Relaxed surfaces of LuOsB2 (Pnma)

Miller indices refer to the conventional cell with roughly a = 5.8 Å, b = 5.3 Å, c = 6.3 Å. A slab's termination, or an adsorbate's site, needn't be the most stable one. Unless it was free, the lattice is the bulk crystal's, which may come from another functional.

A (101) slab with Lu8Os2 beyond the crystal's formula (B48Lu32Os26), relaxed in r2SCAN:
106
Lattice="8.5357 0 0 0 10.4874 0 0 0 29.5098" pbc="T T F"
Lu 0.324 1.62 7.599
Lu 0.325 6.247 7.6
Lu 4.991 3.933 7.69
Lu 5.124 9.176 7.786
Os 2.046 3.933 7.941
Os 6.338 1.306 9.005
Lu 3.4 1.406 9
Lu 3.401 6.46 9.002
Os 6.339 6.559 9.007
Lu 7.844 9.177 9.191
Lu 7.751 3.933 9.273
B 1.551 3.057 9.811
B 1.552 4.809 9.812
B 1.601 8.333 9.825
B 1.602 10.018 9.824
B 5.489 3.047 10.02
B 5.489 4.819 10.021
B 5.542 8.305 10.044
B 5.542 10.047 10.043
Os 0.435 1.276 10.467
Os 3.509 3.933 10.504
Os 0.435 6.589 10.468
Os 3.507 9.175 10.462
B 6.95 0.425 10.936
B 6.94 2.182 10.946
B 6.942 5.683 10.947
B 6.952 7.442 10.937
B 2.361 0.429 11.232
B 2.349 2.181 11.238
B 2.347 5.684 11.242
B 2.36 7.437 11.236
Lu 4.648 1.313 11.863
Lu 4.647 6.552 11.865
Lu 0.476 3.932 11.997
Os 6.082 3.933 12.029
Lu 0.433 9.177 12.019
Os 6.096 9.176 12.046
Os 1.74 1.309 13.2
Os 1.741 6.557 13.206
Lu 7.364 1.317 13.293
Lu 7.363 6.548 13.294
Lu 3.183 3.931 13.394
Lu 3.184 9.179 13.365
B 5.487 3.047 13.998
B 5.488 4.817 13.996
B 5.488 8.285 13.993
B 5.487 10.069 13.995
B 0.89 3.051 14.323
B 0.89 4.812 14.323
B 0.899 8.303 14.321
B 0.898 10.052 14.321
Os 7.396 3.93 14.749
Os 7.394 9.18 14.744
Os 4.341 1.308 14.765
Os 4.339 6.557 14.761
B 2.301 0.436 15.189
B 2.3 2.184 15.189
B 2.309 5.676 15.187
B 2.309 7.436 15.187
B 6.248 0.418 15.515
B 6.247 2.203 15.517
B 6.247 5.67 15.514
B 6.248 7.441 15.512
Lu 0.015 1.309 16.144
Lu 0.016 6.557 16.115
Lu 4.372 3.939 16.216
Lu 4.371 9.17 16.217
Os 1.458 3.931 16.303
Os 1.459 9.178 16.31
Lu 2.766 1.311 17.49
Os 5.639 1.311 17.464
Lu 2.723 6.555 17.513
Os 5.653 6.555 17.481
Lu 7.087 3.935 17.645
Lu 7.087 9.174 17.647
B 0.839 3.051 18.274
B 0.852 4.803 18.268
B 0.851 8.307 18.272
B 0.838 10.058 18.278
B 4.783 3.046 18.573
B 4.793 4.804 18.563
B 4.794 8.306 18.564
B 4.784 10.063 18.574
Os 8.228 1.312 19.048
Os 2.764 3.898 19.042
Os 8.226 6.554 19.006
Os 2.764 9.212 19.043
B 6.193 0.44 19.466
B 6.193 2.182 19.466
B 6.246 5.668 19.489
B 6.246 7.441 19.49
B 1.598 0.469 19.686
B 1.598 2.154 19.685
B 1.647 5.679 19.698
B 1.648 7.43 19.698
Lu 3.984 6.554 20.237
Lu 3.89 1.311 20.319
Os 5.396 3.928 20.503
Lu 8.334 4.027 20.508
Lu 8.335 9.081 20.51
Os 5.397 9.181 20.505
Os 1.153 6.554 21.569
Lu 6.611 1.311 21.724
Lu 6.743 6.555 21.82
Lu 2.874 4.24 21.91
Lu 2.876 8.867 21.911

A (101) slab with Lu8Os4 beyond the crystal's formula (B16Lu16Os12), relaxed in r2SCAN:
44
Lattice="5.2437 0 0 0 8.5357 0 0 0 29.5098" pbc="T T F"
Lu 3.933 7.793 8.028
Lu 1.311 5.633 8.802
Lu 3.933 3.363 9.092
Lu 1.311 1.186 9.202
Os 3.933 6.173 10.027
B 0.411 7.478 10.282
B 2.211 7.478 10.282
Os 3.933 0.42 10.503
Os 1.311 3.657 10.625
B 3.008 2.284 11.168
B 4.858 2.284 11.168
Os 1.311 5.999 12.02
Lu 1.311 0.465 12.087
Lu 3.933 4.438 12.052
Lu 3.933 7.297 13.086
Os 3.933 1.714 13.202
Lu 1.311 3.179 13.482
B 0.421 5.487 14.002
B 2.201 5.487 14.002
B 0.434 0.912 14.329
B 2.188 0.912 14.329
Os 1.311 7.412 14.686
Os 3.933 4.323 14.824
B 3.056 2.287 15.181
B 4.81 2.287 15.181
B 3.043 6.247 15.507
B 4.823 6.247 15.507
Lu 3.933 0.02 16.027
Os 1.311 1.485 16.308
Lu 1.311 4.437 16.424
Lu 3.933 2.734 17.423
Os 3.933 5.736 17.489
Lu 1.311 7.297 17.457
B 0.386 0.915 18.341
B 2.236 0.915 18.341
Os 3.933 8.077 18.885
Os 1.311 2.779 19.006
B 3.032 4.256 19.228
B 4.833 4.256 19.228
Os 1.311 5.562 19.483
Lu 3.933 2.013 20.308
Lu 1.311 8.372 20.418
Lu 3.933 6.101 20.708
Lu 1.311 3.942 21.482

A (101) slab with Lu4Os2 beyond the crystal's formula (B24Lu16Os14), relaxed in r2SCAN:
54
Lattice="5.2437 0 0 0 8.5357 0 0 0 29.5098" pbc="T T F"
Lu 3.933 0.435 7.597
Lu 1.311 4.915 7.71
Os 1.311 2.05 7.956
Lu 3.933 3.376 8.967
Os 3.933 6.341 9.043
Lu 1.311 7.791 9.134
B 0.428 1.575 9.807
B 2.194 1.575 9.807
B 0.431 5.512 10.009
B 2.191 5.512 10.009
Os 3.933 0.419 10.501
Os 1.311 3.514 10.51
B 3.04 6.945 10.942
B 4.826 6.945 10.942
B 3.053 2.353 11.245
B 4.813 2.353 11.245
Lu 3.933 4.64 11.858
Lu 1.311 0.461 11.986
Os 1.311 6.086 12.021
Os 3.933 1.747 13.218
Lu 3.933 7.365 13.297
Lu 1.311 3.183 13.387
B 0.43 5.485 14.003
B 2.192 5.485 14.003
B 0.431 0.887 14.315
B 2.191 0.887 14.315
Os 1.311 7.393 14.745
Os 3.933 4.342 14.765
B 3.052 2.312 15.195
B 4.813 2.312 15.195
B 3.052 6.25 15.507
B 4.814 6.25 15.507
Lu 3.933 0.016 16.123
Lu 1.311 4.37 16.212
Os 1.311 1.452 16.292
Lu 3.933 2.738 17.524
Os 3.933 5.649 17.489
Lu 1.311 7.095 17.652
B 0.431 0.846 18.265
B 2.191 0.846 18.265
B 0.418 4.79 18.568
B 2.204 4.79 18.568
Os 1.311 2.781 19.008
Os 3.933 8.221 18.999
B 3.052 6.222 19.501
B 4.813 6.222 19.501
B 3.05 1.624 19.702
B 4.816 1.624 19.702
Lu 3.933 3.944 20.376
Os 1.311 5.393 20.467
Lu 1.311 8.359 20.543
Os 3.933 1.149 21.554
Lu 3.933 6.82 21.8
Lu 1.311 2.764 21.912

A (101) slab with Lu2 beyond the crystal's formula (B24Lu14Os12), relaxed in r2SCAN:
50
Lattice="5.2437 0 0 0 8.5357 0 0 0 29.3393" pbc="T T F"
Lu 1.311 1.183 7.701
Os 3.933 2.337 8.95
Lu 3.933 7.986 8.973
Lu 1.311 3.944 9.058
B 0.467 6.212 9.811
B 2.154 6.212 9.811
B 0.42 1.616 9.972
B 2.202 1.616 9.972
Os 3.933 5.123 10.367
Os 1.311 8.144 10.371
B 3.05 3.091 10.822
B 4.816 3.091 10.822
B 3.052 6.995 11.19
B 4.814 6.995 11.19
Lu 3.933 0.767 11.782
Os 1.311 2.191 11.94
Lu 1.311 5.045 11.937
Os 3.933 6.357 13.121
Lu 3.933 3.46 13.209
Lu 1.311 7.799 13.291
B 0.421 1.575 13.899
B 2.201 1.575 13.899
B 0.438 5.513 14.243
B 2.184 5.513 14.243
Os 3.933 0.442 14.676
Os 1.311 3.47 14.663
B 3.06 6.934 15.096
B 4.806 6.934 15.096
B 3.043 2.337 15.44
B 4.823 2.337 15.44
Lu 3.933 4.648 16.048
Lu 1.311 0.452 16.131
Os 1.311 6.09 16.219
Os 3.933 1.72 17.399
Lu 3.933 7.403 17.403
Lu 1.311 3.144 17.557
B 0.43 5.452 18.149
B 2.192 5.452 18.149
B 0.428 0.82 18.517
B 2.194 0.82 18.517
Os 3.933 4.303 18.968
Os 1.311 7.325 18.973
B 3.042 2.296 19.367
B 4.824 2.296 19.367
B 3.089 6.235 19.528
B 4.776 6.235 19.528
Lu 3.933 8.503 20.281
Os 1.311 1.575 20.39
Lu 1.311 4.461 20.366
Lu 3.933 2.728 21.638

A (101) slab with Lu6Os2 beyond the crystal's formula (B48Lu30Os26), relaxed in r2SCAN:
104
Lattice="5.2437 0 0 0 17.0713 0 0 0 29.5098" pbc="T T F"
Lu 3.933 0.389 7.599
Lu 1.311 4.826 7.737
Lu 1.311 13.777 7.738
Os 1.311 2.04 7.999
Lu 3.933 3.334 9.003
Lu 3.933 11.93 9.023
Os 3.933 14.882 8.986
Os 3.933 6.25 9.076
Lu 1.311 7.806 9.113
Lu 1.311 16.382 9.212
B 0.43 1.586 9.867
B 2.192 1.586 9.867
B 0.466 10.108 9.85
B 2.156 10.108 9.85
B 0.407 5.502 10.04
B 2.215 5.502 10.04
B 0.442 14.072 10.014
B 2.18 14.072 10.014
Os 3.933 9.012 10.402
Os 1.311 12.035 10.412
Os 3.933 0.439 10.535
Os 1.311 3.531 10.536
B 3.038 6.998 10.913
B 4.827 6.998 10.913
B 3.058 15.472 10.939
B 4.808 15.472 10.939
B 3.052 10.893 11.23
B 4.813 10.893 11.23
B 3.055 2.37 11.288
B 4.81 2.37 11.288
Lu 3.933 4.663 11.878
Lu 3.933 13.189 11.862
Lu 1.311 0.46 12.03
Os 1.311 6.097 12.018
Lu 1.311 8.961 11.99
Os 1.311 14.621 12.029
Os 3.933 1.739 13.241
Os 3.933 10.275 13.176
Lu 3.933 7.371 13.291
Lu 3.933 15.895 13.3
Lu 1.311 3.184 13.412
Lu 1.311 11.71 13.352
B 0.426 5.486 13.995
B 2.196 5.486 13.995
B 0.422 14.023 13.987
B 2.2 14.023 13.987
B 0.438 9.421 14.294
B 2.184 9.421 14.294
B 0.43 0.893 14.354
B 2.191 0.893 14.354
Os 1.311 7.387 14.738
Os 3.933 4.348 14.772
Os 3.933 12.882 14.756
Os 1.311 15.925 14.753
B 3.06 2.314 15.216
B 4.806 2.314 15.216
B 3.052 10.842 15.155
B 4.813 10.842 15.155
B 3.048 6.249 15.515
B 4.818 6.249 15.515
B 3.044 14.784 15.523
B 4.822 14.784 15.523
Lu 3.933 8.551 16.097
Lu 3.933 0.025 16.158
Lu 1.311 4.364 16.219
Lu 1.311 12.911 16.21
Os 1.311 1.46 16.334
Os 1.311 9.996 16.269
Lu 3.933 2.774 17.52
Os 3.933 5.638 17.492
Lu 3.933 11.275 17.48
Os 3.933 14.185 17.481
Lu 1.311 7.072 17.632
Lu 1.311 15.617 17.648
B 0.433 9.365 18.222
B 2.188 9.365 18.222
B 0.43 0.842 18.28
B 2.191 0.842 18.28
B 0.416 4.737 18.597
B 2.205 4.737 18.597
B 0.436 13.334 18.57
B 2.186 13.334 18.57
Os 3.933 8.204 18.974
Os 1.311 11.295 18.975
Os 1.311 2.722 19.108
Os 3.933 16.772 19.098
B 3.029 6.232 19.47
B 4.837 6.232 19.47
B 3.064 14.734 19.495
B 4.802 14.734 19.495
B 3.052 10.149 19.642
B 4.814 10.149 19.642
B 3.088 1.626 19.66
B 4.777 1.626 19.66
Lu 3.933 12.424 20.298
Lu 3.933 3.929 20.396
Os 1.311 5.485 20.433
Lu 1.311 8.401 20.506
Os 1.311 13.925 20.524
Lu 1.311 16.876 20.487
Os 3.933 9.695 21.511
Lu 3.933 6.909 21.772
Lu 3.933 15.029 21.772
Lu 1.311 11.346 21.91

A (101) slab with Lu6 beyond the crystal's formula (B48Lu30Os24), relaxed in r2SCAN:
102
Lattice="5.2437 0 0 0 17.0713 0 0 0 29.5098" pbc="T T F"
Lu 3.933 0.05 7.558
Lu 1.311 5.029 7.789
Lu 1.311 13.823 7.751
Os 3.933 6.251 9.037
Os 3.933 14.853 8.952
Lu 3.933 3.415 9.054
Lu 1.311 7.844 9.131
Lu 3.933 11.931 9.062
Lu 1.311 16.379 9.297
B 0.476 1.603 9.849
B 2.146 1.603 9.849
B 0.465 10.124 9.883
B 2.157 10.124 9.883
B 0.439 14.069 10.044
B 2.183 14.069 10.044
B 0.419 5.524 10.064
B 2.202 5.524 10.064
Os 3.933 0.461 10.393
Os 3.933 9.032 10.438
Os 1.311 12.051 10.439
Os 1.311 3.523 10.475
B 3.046 7.007 10.904
B 4.819 7.007 10.904
B 3.07 15.486 10.932
B 4.796 15.486 10.932
B 3.061 2.36 11.247
B 4.804 2.36 11.247
B 3.054 10.906 11.262
B 4.812 10.906 11.262
Lu 3.933 4.671 11.867
Lu 3.933 13.203 11.889
Lu 1.311 0.437 12.032
Os 1.311 6.114 12.028
Lu 1.311 8.965 12.012
Os 1.311 14.63 12.06
Os 3.933 1.74 13.201
Os 3.933 10.272 13.199
Lu 3.933 7.371 13.293
Lu 3.933 15.901 13.283
Lu 1.311 3.186 13.378
Lu 1.311 11.707 13.373
B 0.424 5.49 13.988
B 2.198 5.49 13.988
B 0.408 14.026 13.986
B 2.214 14.026 13.986
B 0.435 0.904 14.33
B 2.187 0.904 14.33
B 0.438 9.425 14.32
B 2.184 9.425 14.32
Os 1.311 15.933 14.741
Os 3.933 4.346 14.753
Os 1.311 7.389 14.757
Os 3.933 12.873 14.769
B 3.06 2.31 15.19
B 4.805 2.31 15.19
B 3.056 10.831 15.18
B 4.809 10.831 15.18
B 3.046 6.244 15.522
B 4.819 6.244 15.522
B 3.029 14.78 15.524
B 4.836 14.78 15.524
Lu 3.933 0.028 16.137
Lu 3.933 8.549 16.132
Lu 1.311 4.363 16.216
Lu 1.311 12.905 16.226
Os 1.311 1.462 16.31
Os 1.311 9.995 16.309
Os 3.933 14.176 17.45
Lu 3.933 2.77 17.498
Os 3.933 5.62 17.482
Lu 3.933 11.297 17.477
Lu 1.311 7.064 17.643
Lu 1.311 15.603 17.62
B 0.432 0.829 18.248
B 2.19 0.829 18.248
B 0.439 9.375 18.263
B 2.182 9.375 18.263
B 0.424 4.728 18.606
B 2.197 4.728 18.606
B 0.448 13.32 18.578
B 2.174 13.32 18.578
Os 3.933 8.211 19.035
Os 1.311 2.703 19.072
Os 1.311 11.274 19.117
Os 3.933 16.755 19.071
B 3.041 6.21 19.446
B 4.824 6.21 19.446
B 3.06 14.737 19.465
B 4.805 14.737 19.465
B 3.086 1.611 19.626
B 4.779 1.611 19.626
B 3.097 10.132 19.661
B 4.768 10.132 19.661
Lu 3.933 12.427 20.213
Lu 3.933 3.891 20.378
Lu 1.311 16.876 20.448
Os 1.311 5.484 20.472
Lu 1.311 8.32 20.456
Os 1.311 13.953 20.558
Lu 3.933 6.706 21.721
Lu 3.933 14.983 21.759
Lu 1.311 11.685 21.952

A (101) slab with Lu2 beyond the crystal's formula (B48Lu26Os24), relaxed in r2SCAN:
98
Lattice="8.5357 0 0 0 10.4874 0 0 0 29.3393" pbc="T T F"
Lu 1.145 3.932 7.733
Lu 8.013 1.214 8.961
Os 2.359 1.411 9.031
Lu 3.971 3.933 9.05
Os 2.356 6.451 9.03
Lu 8.012 6.652 8.96
Lu 3.861 9.175 9.047
B 6.237 3.085 9.782
B 6.237 4.779 9.782
B 1.545 8.271 9.849
B 6.202 8.343 9.794
B 6.203 10.01 9.795
B 1.545 10.08 9.849
B 1.603 3.043 10.009
B 1.603 4.82 10.01
Os 5.111 6.559 10.35
Os 5.111 1.306 10.351
Os 8.149 3.932 10.383
Os 8.144 9.176 10.424
B 3.092 0.407 10.825
B 3.088 7.456 10.824
B 3.114 2.217 10.863
B 3.113 5.649 10.863
B 6.976 0.43 11.189
B 6.991 2.186 11.165
B 6.992 5.679 11.163
B 6.977 7.434 11.187
Lu 0.755 1.3 11.793
Lu 0.757 6.566 11.787
Lu 5.064 3.932 11.925
Os 2.189 9.179 11.915
Lu 5.033 9.177 11.921
Os 2.197 3.93 11.957
Os 6.364 1.31 13.124
Os 6.361 6.555 13.122
Lu 3.462 1.31 13.227
Lu 3.463 6.556 13.219
Lu 7.804 3.934 13.29
Lu 7.806 9.175 13.282
B 1.572 3.046 13.92
B 1.572 4.817 13.916
B 1.578 8.295 13.894
B 1.578 10.059 13.897
B 5.511 3.059 14.238
B 5.512 4.809 14.236
B 5.514 8.297 14.238
B 5.512 10.053 14.241
Os 0.434 1.306 14.679
Os 3.478 3.928 14.668
Os 0.434 6.56 14.671
Os 3.478 9.181 14.66
B 6.935 0.434 15.099
B 6.934 2.191 15.101
B 6.935 5.678 15.104
B 6.936 7.428 15.101
B 2.333 0.428 15.442
B 2.334 2.192 15.446
B 2.34 5.67 15.423
B 2.339 7.441 15.42
Lu 4.643 6.553 16.05
Lu 4.641 1.312 16.057
Lu 0.449 3.931 16.12
Lu 0.45 9.178 16.112
Os 6.086 3.932 16.217
Os 6.083 9.177 16.216
Os 1.723 1.308 17.425
Lu 7.414 1.31 17.418
Os 1.714 6.557 17.382
Lu 7.383 6.556 17.414
Lu 3.157 9.188 17.547
Lu 3.155 3.922 17.552
B 5.47 3.054 18.153
B 5.456 4.808 18.176
B 5.456 8.301 18.175
B 5.471 10.057 18.15
B 0.823 3.032 18.515
B 0.799 4.838 18.476
B 0.797 8.27 18.476
B 0.82 10.08 18.514
Os 4.304 1.311 18.915
Os 7.336 3.928 18.99
Os 4.298 6.555 18.956
Os 7.337 9.182 18.988
B 2.308 5.667 19.33
B 2.309 7.445 19.331
B 2.367 0.407 19.491
B 6.245 0.478 19.544
B 6.245 2.144 19.545
B 2.367 2.216 19.49
B 6.21 5.708 19.558
B 6.21 7.403 19.557
Lu 0.05 1.313 20.293
Os 1.555 4.037 20.31
Lu 8.476 6.554 20.289
Os 1.553 9.076 20.308
Lu 4.435 3.836 20.38
Lu 4.434 9.274 20.378
Lu 2.767 6.555 21.607

A (101) slab with Lu4 beyond the crystal's formula (B24Lu16Os12), relaxed in r2SCAN:
52
Lattice="5.2437 0 0 0 8.5357 0 0 0 29.5098" pbc="T T F"
Lu 3.933 0.036 7.545
Lu 1.311 5.24 7.752
Os 3.933 6.32 8.96
Lu 3.933 3.446 9.054
Lu 1.311 7.839 9.287
B 0.474 1.604 9.848
B 2.148 1.604 9.848
B 0.438 5.535 10.052
B 2.184 5.535 10.052
Os 3.933 0.467 10.385
Os 1.311 3.523 10.454
B 3.069 6.958 10.933
B 4.796 6.958 10.933
B 3.063 2.367 11.236
B 4.802 2.367 11.236
Lu 3.933 4.665 11.884
Lu 1.311 0.444 12.027
Os 1.311 6.108 12.064
Os 3.933 1.742 13.192
Lu 3.933 7.367 13.284
Lu 1.311 3.181 13.373
B 0.41 5.494 13.988
B 2.212 5.494 13.988
B 0.436 0.902 14.324
B 2.185 0.902 14.324
Os 1.311 7.401 14.748
Os 3.933 4.334 14.762
B 3.058 2.297 15.186
B 4.807 2.297 15.186
B 3.032 6.241 15.522
B 4.834 6.241 15.522
Lu 3.933 0.018 16.136
Lu 1.311 4.367 16.226
Os 1.311 1.457 16.317
Os 3.933 5.627 17.446
Lu 3.933 2.755 17.483
Lu 1.311 7.07 17.626
B 0.441 0.832 18.274
B 2.181 0.832 18.274
B 0.447 4.777 18.577
B 2.175 4.777 18.577
Os 1.311 2.732 19.125
Os 3.933 8.211 19.055
B 3.06 6.2 19.458
B 4.806 6.2 19.458
B 3.096 1.595 19.662
B 4.77 1.595 19.662
Lu 3.933 3.896 20.223
Os 1.311 5.414 20.55
Lu 1.311 8.288 20.456
Lu 3.933 6.495 21.758
Lu 1.311 3.163 21.965

A (101) slab with B2Lu8 beyond the crystal's formula (B50Lu32Os24), relaxed in r2SCAN:
106
Lattice="8.5357 0 0 0 10.4874 0 0 0 31.3677" pbc="T T F"
Lu 4.79 1.501 8.569
Lu 4.795 6.36 8.571
Lu 1.151 3.932 8.695
Lu 1.285 9.177 8.696
B 7.06 3.934 9.392
Os 2.412 1.315 9.892
Os 2.413 6.549 9.894
Lu 8.018 1.383 9.954
Lu 8.018 6.482 9.954
Lu 3.929 9.176 10.163
Lu 3.848 3.931 10.255
B 6.197 3.062 10.648
B 6.196 4.803 10.649
B 6.224 8.334 10.76
B 6.224 10.018 10.76
B 1.584 3.05 10.981
B 1.585 4.814 10.98
B 1.62 8.304 10.972
B 1.619 10.048 10.973
Os 5.058 1.285 11.36
Os 5.057 6.579 11.36
Os 8.129 9.176 11.387
Os 8.137 3.933 11.457
B 3.022 0.434 11.862
B 3.019 2.171 11.871
B 3.021 5.692 11.87
B 3.023 7.432 11.86
B 6.978 0.439 12.173
B 6.968 2.185 12.154
B 6.964 5.68 12.157
B 6.974 7.427 12.175
Lu 0.732 1.313 12.811
Lu 0.728 6.552 12.81
Lu 5.119 3.933 12.904
Lu 5.047 9.176 12.948
Os 2.174 3.934 12.986
Os 2.174 9.174 12.988
Os 6.358 1.309 14.136
Os 6.359 6.556 14.141
Lu 3.448 1.318 14.21
Lu 3.444 6.547 14.205
Lu 7.81 3.929 14.346
Lu 7.805 9.18 14.292
B 1.583 3.036 14.928
B 1.583 4.827 14.925
B 1.578 8.278 14.919
B 1.578 10.078 14.922
B 5.513 3.051 15.247
B 5.514 4.813 15.245
B 5.522 8.301 15.246
B 5.522 10.054 15.247
Os 0.421 1.308 15.704
Os 3.493 3.929 15.67
Os 0.418 6.558 15.698
Os 3.491 9.18 15.664
B 6.926 0.434 16.12
B 6.925 2.186 16.122
B 6.933 5.674 16.123
B 6.934 7.437 16.12
B 2.334 0.409 16.446
B 2.334 2.21 16.448
B 2.328 5.661 16.443
B 2.328 7.452 16.44
Lu 4.637 6.559 17.022
Lu 4.642 1.308 17.076
Lu 0.468 3.94 17.162
Os 6.088 3.931 17.226
Lu 0.463 9.17 17.158
Os 6.09 9.178 17.232
Os 1.738 1.313 18.38
Lu 7.4 1.311 18.42
Os 1.737 6.553 18.382
Lu 7.329 6.555 18.464
Lu 3.183 3.935 18.558
Lu 3.179 9.175 18.557
B 5.473 3.06 19.192
B 5.483 4.808 19.211
B 5.48 8.303 19.213
B 5.47 10.048 19.195
B 0.888 3.055 19.507
B 0.891 4.795 19.498
B 0.892 8.316 19.497
B 0.889 10.053 19.506
Os 4.311 6.554 19.911
Os 4.318 1.312 19.981
Os 7.39 3.908 20.008
Os 7.39 9.202 20.008
B 2.293 0.44 20.395
B 2.292 2.183 20.396
B 2.327 5.673 20.388
B 2.327 7.437 20.387
B 6.223 0.469 20.608
B 6.223 2.153 20.608
B 6.251 5.685 20.719
B 6.251 7.425 20.72
Lu 0.064 6.556 21.113
Lu 8.519 1.311 21.204
Lu 4.429 4.006 21.414
Lu 4.43 9.104 21.413
Os 1.499 3.938 21.474
Os 1.5 9.173 21.475
B 5.388 6.553 21.975
Lu 2.627 1.31 22.672
Lu 2.761 6.555 22.672
Lu 7.653 4.127 22.797
Lu 7.657 8.986 22.799

A (101) slab with Lu4Os2 beyond the crystal's formula (B48Lu28Os26), relaxed in r2SCAN:
102
Lattice="5.2437 0 0 0 17.0713 0 0 0 29.5098" pbc="T T F"
Lu 3.933 0.521 7.636
Lu 1.311 4.819 7.729
Os 1.311 2.008 7.977
Lu 3.933 3.357 9.016
Lu 3.933 11.961 9.02
Os 3.933 6.249 9.075
Lu 1.311 7.805 9.105
Lu 1.311 16.276 9.097
Os 3.933 14.922 9.182
B 0.432 1.55 9.838
B 2.19 1.55 9.838
B 0.467 10.134 9.838
B 2.155 10.134 9.838
B 0.429 13.931 9.827
B 2.193 13.931 9.827
B 0.412 5.494 10.036
B 2.21 5.494 10.036
Os 3.933 9.009 10.392
Os 3.933 0.423 10.548
Os 1.311 3.507 10.535
Os 1.311 12.034 10.479
B 3.037 6.994 10.909
B 4.828 6.994 10.909
B 2.997 15.507 10.978
B 4.869 15.507 10.978
B 3.06 10.88 11.228
B 4.805 10.88 11.228
B 3.05 2.347 11.278
B 4.815 2.347 11.278
Lu 3.933 4.653 11.878
Lu 3.933 13.177 11.853
Lu 1.311 0.45 12.001
Os 1.311 6.09 12.014
Lu 1.311 8.955 11.975
Os 1.311 14.613 12.022
Os 3.933 1.74 13.247
Os 3.933 10.272 13.193
Lu 3.933 7.368 13.29
Lu 1.311 11.719 13.35
Lu 3.933 15.903 13.317
Lu 1.311 3.183 13.407
B 0.426 5.485 13.995
B 2.195 5.485 13.995
B 0.429 14.03 13.994
B 2.193 14.03 13.994
B 0.429 0.889 14.34
B 2.192 0.889 14.34
B 0.432 9.416 14.293
B 2.19 9.416 14.293
Os 1.311 7.389 14.732
Os 3.933 12.873 14.739
Os 3.933 4.345 14.778
Os 1.311 15.933 14.771
B 3.053 2.319 15.217
B 4.812 2.319 15.217
B 3.051 10.846 15.17
B 4.814 10.846 15.17
B 3.048 6.25 15.515
B 4.817 6.25 15.515
B 3.051 14.776 15.515
B 4.814 14.776 15.515
Lu 3.933 8.552 16.102
Lu 3.933 0.016 16.16
Lu 1.311 4.366 16.22
Lu 1.311 12.904 16.193
Os 1.311 1.462 16.317
Os 1.311 9.995 16.263
Lu 3.933 2.78 17.534
Os 3.933 5.644 17.496
Lu 3.933 11.285 17.508
Os 3.933 14.193 17.488
Lu 1.311 7.082 17.631
Lu 1.311 15.629 17.657
B 0.428 9.387 18.232
B 2.193 9.387 18.232
B 0.438 0.855 18.282
B 2.183 0.855 18.282
B 0.375 13.299 18.532
B 2.247 13.299 18.532
B 0.415 4.74 18.601
B 2.207 4.74 18.601
Os 3.933 8.227 18.975
Os 1.311 11.311 18.962
Os 3.933 16.772 19.03
Os 1.311 2.725 19.118
B 3.034 6.241 19.474
B 4.832 6.241 19.474
B 3.089 1.601 19.671
B 4.777 1.601 19.671
B 3.054 10.184 19.672
B 4.812 10.184 19.672
B 3.05 14.875 19.683
B 4.815 14.875 19.683
Os 1.311 13.884 20.328
Lu 3.933 3.93 20.405
Os 1.311 5.486 20.435
Lu 3.933 12.53 20.413
Lu 1.311 8.378 20.494
Lu 1.311 16.845 20.49
Os 3.933 9.727 21.533
Lu 3.933 6.916 21.781
Lu 1.311 11.214 21.874

A (101) slab with B4Lu2 beyond the crystal's formula (B24Lu12Os10), relaxed in r2SCAN:
46
Lattice="5.2437 0 0 0 8.5357 0 0 0 26.6583" pbc="T T F"
Lu 3.933 7.971 7.738
Lu 1.311 3.899 7.767
B 0.469 6.224 8.476
B 2.153 6.224 8.476
B 0.45 1.676 8.664
B 2.172 1.676 8.664
Os 3.933 5.103 9.047
Os 1.311 8.21 9.052
B 3.047 3.023 9.293
B 4.819 3.023 9.293
B 3.059 7.002 9.861
B 4.807 7.002 9.861
Lu 3.933 0.778 10.415
Lu 1.311 5.015 10.595
Os 1.311 2.155 10.703
Lu 3.933 3.469 11.778
Os 3.933 6.345 11.788
Lu 1.311 7.798 11.927
B 0.375 1.595 12.56
B 2.247 1.595 12.56
B 0.442 5.52 12.9
B 2.179 5.52 12.9
Os 3.933 0.436 13.324
Os 1.311 3.475 13.334
B 3.064 6.927 13.758
B 4.801 6.927 13.758
B 2.997 2.316 14.098
B 4.869 2.316 14.098
Lu 3.933 4.649 14.731
Lu 1.311 0.443 14.88
Os 1.311 6.103 14.87
Os 3.933 1.757 15.955
Lu 3.933 7.432 16.064
Lu 1.311 3.134 16.243
B 0.437 5.445 16.798
B 2.185 5.445 16.798
B 0.425 0.889 17.365
B 2.197 0.889 17.365
Os 3.933 4.237 17.606
Os 1.311 7.344 17.612
B 3.072 2.236 17.994
B 4.794 2.236 17.994
B 3.091 6.224 18.182
B 4.775 6.224 18.182
Lu 3.933 0.013 18.892
Lu 1.311 4.476 18.92
